Relaxed surfaces of HgN4B4 (P-6m2)

Miller indices refer to the conventional cell with roughly a = 5.0 Å, c = 14.2 Å. A slab's termination, or an adsorbate's site, needn't be the most stable one. Unless it was free, the lattice is the bulk crystal's, which may come from another functional.

A (0001) slab (24 B, 6 Hg and 24 N atoms), relaxed in r2SCAN with the first 16 atoms held:
54
Lattice="5.0104 0 0 0 8.6783 0 0 0 28.4767" pbc="T T F"
N 1.253 0.723 14.238
N 3.758 0.723 14.238
B 0 1.446 14.238
B 2.505 1.446 14.238
N 0 2.893 14.238
N 2.505 2.893 14.238
B 1.253 3.616 14.238
B 3.758 3.616 14.238
N 1.253 5.062 14.238
N 3.758 5.062 14.238
B 0 5.786 14.238
B 2.505 5.786 14.238
N 0 7.232 14.238
N 2.505 7.232 14.238
B 1.253 7.955 14.238
B 3.758 7.955 14.238
Hg 2.505 0.409 7.335
Hg 0 2.747 7.344
Hg 0 6.774 7.337
B 1.253 0.765 10.794
B 3.758 0.765 10.794
N 0 1.488 10.797
N 2.505 1.489 10.797
B 0 2.935 10.796
B 2.505 2.935 10.796
N 1.253 3.658 10.797
N 3.758 3.658 10.797
B 1.253 5.104 10.793
B 3.758 5.104 10.793
N 0 5.827 10.799
N 2.505 5.827 10.786
B 0 7.273 10.792
B 2.505 7.273 10.788
N 1.253 7.997 10.791
N 3.758 7.997 10.791
B 1.253 0.705 17.68
B 3.758 0.705 17.68
N 0 1.429 17.674
N 2.505 1.428 17.68
B 0 2.875 17.676
B 2.505 2.875 17.678
N 1.252 3.598 17.677
N 3.758 3.598 17.677
B 1.252 5.044 17.684
B 3.758 5.044 17.684
N 0 5.768 17.691
N 2.505 5.767 17.681
B 0 7.213 17.689
B 2.505 7.214 17.686
N 1.253 7.937 17.685
N 3.758 7.937 17.685
Hg 0 0.597 21.15
Hg 2.505 2.943 21.127
Hg 2.505 6.951 21.133

A (0001) slab (12 B, 3 Hg and 12 N atoms), relaxed in r2SCAN with the first 11 atoms held:
27
Lattice="5.0104 0 0 -2.5052 4.3391 0 0 0 25.0286" pbc="T T F"
B 1.252 0.723 10.52
B 3.758 0.723 10.52
N 0 1.446 10.518
N 2.505 1.446 10.521
B 0 2.893 10.52
B 2.505 2.893 10.52
N -1.253 3.616 10.518
N 1.253 3.616 10.518
Hg 0 0 14.238
Hg 2.505 1.446 14.238
Hg 0 2.893 14.238
N 1.253 0.723 7.073
N 3.758 0.723 7.073
B 0 1.446 7.074
B 2.505 1.446 7.074
N 0 2.893 7.073
N 2.505 2.893 7.073
B -1.253 3.616 7.074
B 1.253 3.616 7.074
B 1.252 0.723 17.95
B 3.758 0.723 17.95
N 2.505 1.446 17.949
B 2.505 2.893 17.95
N 0 1.446 17.954
B 0 2.893 17.95
N -1.253 3.616 17.954
N 1.253 3.616 17.954
